Relaxed structures: Fm-3m Ni(111) on P42/mnm TaO2(100)

8 cells of Ni(111) on 3 of TaO2(100), with [10-1] along [010]; the film is strained by +0.9% and +0.7% in the plane and −0.9% along its normal. The learned potential PET-MAD placed the film on the substrate, for up to three pairs of terminations. DFT then relaxed up to 6 Å on each side of the interface, with the rest of the substrate held and the rest of the film rigid, and the same atoms of each slab alone.

The interface (Ni48O30Ta15), relaxed in r2SCAN+rVV10:
93
Lattice="0 4.948 0 -8.5602 0 0 0 0 38.4" pbc="T T F"
O -7.13 0.385 7.508
O -4.277 0.385 7.508
O -1.423 0.385 7.508
Ta -8.555 4.895 8.744
Ta -5.702 4.895 8.744
Ta -2.848 4.895 8.744
O -7.131 3.616 9.437
O -4.277 3.616 9.437
O -1.424 3.616 9.437
O -5.711 1.283 10.095
O -2.858 1.283 10.095
O -0.004 1.283 10.095
Ta -7.134 2.454 11.121
Ta -4.281 2.454 11.121
Ta -1.427 2.454 11.121
O -5.711 3.616 12.09
O -2.858 3.616 12.09
O -0.004 3.616 12.09
O -7.136 1.103 12.541
O -4.283 1.103 12.541
O -1.429 1.103 12.541
Ta -5.707 0 13.586
Ta -2.853 0 13.586
Ta 0 0 13.586
O -7.135 3.816 14.494
O -4.27 3.808 14.534
O -1.44 3.808 14.534
O -2.857 1.284 15.073
O -8.549 1.394 15.075
O -5.723 1.394 15.075
Ta -4.194 2.481 16.054
Ta -1.517 2.482 16.053
Ta -7.135 2.579 16.094
O -8.552 3.606 16.79
O -5.719 3.604 16.789
O -2.858 3.604 17.092
O -4.227 1.185 17.625
O -1.485 1.185 17.619
O -7.134 1.321 17.687
Ta -2.852 4.933 18.626
Ta -0.023 0.458 18.841
Ta -5.685 0.463 18.85
O -4.501 3.906 19.03
O -1.209 3.903 19.022
O -7.129 4.103 19.194
Ni -7.165 2.647 20.797
Ni -4.983 1.417 20.941
Ni -0.775 1.417 20.922
Ni -7.176 0.223 20.953
Ni -2.89 0.239 21.011
Ni -2.875 2.618 21.035
Ni -4.93 3.854 20.962
Ni -0.839 3.861 20.966
Ni -7.842 1.45 22.895
Ni -5.723 2.672 22.929
Ni -7.856 3.896 22.916
Ni -5.706 0.184 22.965
Ni -1.429 0.199 22.983
Ni -3.593 1.445 23.009
Ni -1.437 2.664 22.985
Ni -3.559 3.905 22.989
Ni -4.29 0.2 24.95
Ni 0.001 0.204 24.933
Ni -6.434 1.438 24.936
Ni -0.01 2.67 24.927
Ni -6.441 3.912 24.941
Ni -2.142 1.437 24.967
Ni -4.309 2.681 24.954
Ni -2.144 3.916 24.97
Ni -7.138 0.201 26.943
Ni -2.858 0.201 26.943
Ni -4.998 1.438 26.943
Ni -0.718 1.438 26.943
Ni -7.138 2.675 26.943
Ni -2.858 2.675 26.943
Ni -4.998 3.912 26.943
Ni -0.718 3.912 26.943
Ni -5.711 0.201 28.928
Ni -1.431 0.201 28.928
Ni -7.851 1.438 28.928
Ni -3.571 1.438 28.928
Ni -5.711 2.675 28.928
Ni -1.431 2.675 28.928
Ni -7.851 3.912 28.928
Ni -3.571 3.912 28.928
Ni -4.285 0.201 30.913
Ni -0.004 0.201 30.913
Ni -6.425 1.438 30.913
Ni -2.144 1.438 30.913
Ni -4.285 2.675 30.913
Ni -0.004 2.675 30.913
Ni -6.425 3.912 30.913
Ni -2.144 3.912 30.913

The strained slab of Fm-3m Ni(111) alone (Ni48), relaxed in r2SCAN+rVV10:
48
Lattice="0 4.948 0 -8.5602 0 0 0 0 23.04" pbc="T T F"
Ni -7.146 0.205 6.559
Ni -2.866 0.205 6.559
Ni -5.006 1.442 6.559
Ni -0.726 1.442 6.559
Ni -7.146 2.679 6.559
Ni -2.866 2.679 6.559
Ni -5.006 3.916 6.559
Ni -0.726 3.916 6.559
Ni -5.725 0.205 8.528
Ni -1.445 0.205 8.528
Ni -7.865 1.442 8.528
Ni -3.585 1.442 8.528
Ni -5.725 2.679 8.528
Ni -1.445 2.679 8.528
Ni -7.865 3.916 8.528
Ni -3.585 3.916 8.528
Ni -4.296 0.205 10.514
Ni -0.016 0.205 10.514
Ni -6.436 1.442 10.514
Ni -2.156 1.442 10.514
Ni -4.296 2.679 10.514
Ni -0.016 2.679 10.514
Ni -6.436 3.916 10.514
Ni -2.156 3.916 10.514
Ni -7.148 0.205 12.513
Ni -2.868 0.205 12.513
Ni -5.008 1.442 12.513
Ni -0.728 1.442 12.513
Ni -7.148 2.679 12.513
Ni -2.868 2.679 12.513
Ni -5.008 3.916 12.513
Ni -0.728 3.916 12.513
Ni -5.721 0.205 14.498
Ni -1.441 0.205 14.498
Ni -7.862 1.442 14.498
Ni -3.581 1.442 14.498
Ni -5.721 2.679 14.498
Ni -1.441 2.679 14.498
Ni -7.862 3.916 14.498
Ni -3.581 3.916 14.498
Ni -4.295 0.205 16.483
Ni -0.015 0.205 16.483
Ni -6.435 1.442 16.483
Ni -2.155 1.442 16.483
Ni -4.295 2.679 16.483
Ni -0.015 2.679 16.483
Ni -6.435 3.916 16.483
Ni -2.155 3.916 16.483
